Relaxed surfaces of TcAs4 (P-1)

Miller indices refer to the conventional cell with roughly a = 5.6 Å, b = 6.4 Å, c = 6.3 Å, alpha = 84.7°, beta = 111.1°, gamma = 115.9°. A slab's termination, or an adsorbate's site, needn't be the most stable one. Unless it was free, the lattice is the bulk crystal's, which may come from another functional.

A (001) slab (24 As and 6 Tc atoms), relaxed in r2SCAN:
30
Lattice="5.6385 0 0 2.7521 5.8 0 0 0 30.4555" pbc="T T F"
As 2.052 2.455 7.222
As 4.9 4.839 7.424
As 4.377 2.446 8.018
Tc 0.556 0.663 8.179
As 7.227 4.696 8.225
As 3.873 3.253 10.303
As 1.205 1.017 10.416
Tc 7.887 5.076 10.604
As 6.171 3.339 11.08
As 3.496 1.03 11.37
As 8.155 5.305 13.162
As 5.423 3.021 13.385
Tc 3.741 1.247 13.941
As 2.083 3.051 14.123
As 4.786 5.322 14.165
As 4.431 1.584 16.291
As 7.134 3.855 16.333
Tc 5.476 5.66 16.514
As 3.794 3.885 17.07
As 1.062 1.602 17.293
As 2.968 0.077 19.085
As 3.046 3.568 19.375
Tc 1.329 1.83 19.851
As 5.26 0.09 20.039
As 5.344 3.653 20.153
As 1.989 2.211 22.231
Tc 0.27 0.444 22.276
As 4.839 4.46 22.437
As 4.316 2.067 23.032
As 7.165 4.452 23.234

A (001) slab (24 As and 6 Tc atoms), relaxed in r2SCAN:
30
Lattice="5.6385 0 0 2.7521 5.8 0 0 0 30.1051" pbc="T T F"
As 3.199 0.994 7.228
As 5.896 3.375 7.181
As 2.623 3.355 7.881
Tc 4.352 5.177 8.046
As 5.494 1.107 8.131
As 2.153 2.555 10.153
As 4.982 4.811 10.255
Tc 0.518 0.718 10.7
As 4.441 2.508 10.959
As 7.263 4.774 11.061
As 1.209 1.057 13.112
As 3.899 3.301 13.183
Tc 7.917 5.138 13.397
As 6.2 3.356 13.896
As 3.477 1.052 14.147
As 8.146 5.301 15.958
As 5.423 2.997 16.209
Tc 3.706 1.215 16.708
As 2.086 3.052 16.922
As 4.776 5.296 16.993
As 4.359 1.579 19.045
As 7.181 3.846 19.146
Tc 5.466 5.635 19.405
As 1.003 1.542 19.85
As 3.832 3.798 19.952
As 6.129 5.247 21.974
Tc 1.633 1.176 22.059
As 3.361 2.998 22.224
As 5.727 2.979 22.924
As 2.786 5.359 22.877

A (100) slab (24 As and 6 Tc atoms), relaxed in r2SCAN:
30
Lattice="6.4283 0 0 0.531 6.3978 0 0 0 28.5997" pbc="T T F"
As 1.59 5.2 7.876
As 3.082 0.1 8.017
As 5.823 1.494 8.411
As 2.173 3.12 9.299
Tc 5.717 5.698 9.389
As 4.644 3.454 9.579
Tc 1.295 0.665 9.846
As 1.169 4.865 10.739
As 3.607 0.255 10.963
As 4.435 2.465 11.839
As 0.341 1.764 11.904
As 1.229 3.864 12.928
As 4.23 5.656 13.289
Tc 3.541 3.413 13.937
As 0.17 0.742 14.109
As 2.568 1.155 14.491
Tc 6.156 4.882 14.663
As 5.467 2.639 15.31
As 2.04 4.431 15.671
As 2.397 0.133 16.695
As 5.262 5.83 16.761
As 5.56 1.642 17.636
As 2.1 3.43 17.861
Tc 1.443 1.232 18.754
As 5.054 4.841 19.021
Tc 3.98 2.597 19.211
As 1.096 5.175 19.3
As 3.344 0.403 20.189
As 6.084 1.797 20.583
As 1.679 3.095 20.724

A (1-20) slab (32 As and 8 Tc atoms), relaxed in r2SCAN:
40
Lattice="6.4283 0 0 2.738 9.6278 0 0 0 27.182" pbc="T T F"
As 2.343 7.442 7.433
As 7.65 9.551 7.36
As 1.927 3.63 8.572
As 4.901 7.229 8.648
Tc 3.422 9.411 8.631
As 3.015 0.279 9.092
As 6.384 2.33 9.245
Tc 7.31 7.992 9.472
As 1.756 5.626 9.974
As 3.216 2.366 10.307
As 4.181 5.619 10.51
As 2.767 9.014 10.79
Tc 5.187 3.366 11.293
As 6.325 7.904 11.807
As 7.433 4.414 11.994
As 6.621 1.453 12.14
As 3.94 7.374 12.219
Tc 2.513 2.504 12.665
As 3.432 0.26 13.162
As 7.428 6.385 13.541
As 4.463 3.644 13.641
As 5.72 0.141 14.02
Tc 2.949 7.525 14.517
As 1.523 2.655 14.963
As 5.27 8.576 15.042
As 4.458 5.615 15.187
As 5.566 2.125 15.375
Tc 6.704 6.663 15.889
As 2.695 1.015 16.392
As 1.281 4.41 16.672
As 2.247 7.663 16.875
As 3.707 4.403 17.208
Tc 4.581 2.037 17.71
As 5.506 7.699 17.937
As 6.138 0.123 18.09
As 6.99 2.8 18.534
Tc 2.041 0.618 18.551
As 3.536 6.399 18.61
As 3.119 2.587 19.749
As 4.241 0.478 19.822

A (11-1) slab (32 As and 8 Tc atoms), relaxed in r2SCAN:
40
Lattice="6.7808 0 0 2.3081 9.1672 0 0 0 25.2905" pbc="T T F"
As 5.358 4.894 7.108
As 3.146 2.019 7.389
As 1.976 5.426 7.444
As 3.878 8.152 7.955
Tc 0.829 1.227 8.141
As 7.139 3.748 8.233
Tc 8.333 7.792 8.179
As 5.143 0.895 8.372
As 5.926 6.916 8.471
As 3.647 4.117 8.655
As 1.28 1.226 10.426
As 8.207 7.397 10.515
As 6.557 4.332 10.625
As 4.643 1.58 10.759
Tc 5.795 6.622 11.006
Tc 4.157 4 11.086
As 5.33 9.053 11.421
As 3.4 6.268 11.509
As 1.752 3.273 11.722
As 6.354 0.305 11.883
As 6.325 6.48 13.408
As 4.146 3.512 13.568
As 2.498 0.517 13.782
As 2.876 6.899 13.869
Tc 1.741 2.785 14.205
Tc 0.104 0.164 14.284
As 8.036 5.206 14.531
As 6.123 2.454 14.665
As 6.78 8.556 14.775
As 4.618 5.56 14.864
As 2.251 2.668 16.636
As 2.281 9.037 16.82
As 7.536 5.891 16.918
As 5.54 3.037 17.058
Tc 5.07 5.558 17.15
Tc 6.654 8.161 17.111
As 4.328 7.801 17.336
As 3.922 1.36 17.847
As 2.753 4.766 17.902
As 0.54 1.891 18.182

A (10-1) slab (24 As and 6 Tc atoms), relaxed in r2SCAN:
30
Lattice="6.4198 0 0 1.8855 6.5134 0 0 0 26.9301" pbc="T T F"
As 5.021 4.884 7.144
As 2.359 3.013 7.204
As 4.684 2.489 7.606
Tc 2.744 5.359 8.288
As 1.486 1.201 8.649
As 6.808 5.266 8.85
Tc 5.564 1.168 9.414
As 3.665 4.635 10.312
As 3.267 1.254 10.399
As 5.93 3.543 10.437
As 6.427 0.914 11.845
As 2.638 3.109 11.876
As 4.123 6.292 11.995
Tc 6.737 3.288 12.786
As 7.332 5.651 13.313
As 4.444 3.179 13.617
Tc 5.04 5.542 14.144
As 1.233 2.538 14.935
As 3.463 1.402 15.085
As 2.718 5.722 15.054
As 6.624 1.062 16.531
As 5.846 5.287 16.494
As 1.691 4.195 16.618
Tc 4.326 1.149 17.516
As 4.968 3.564 18.08
As 1.985 1.116 18.281
Tc 2.612 3.471 18.642
As 7.092 6.341 19.324
As 2.997 5.818 19.726
As 6.755 3.946 19.786
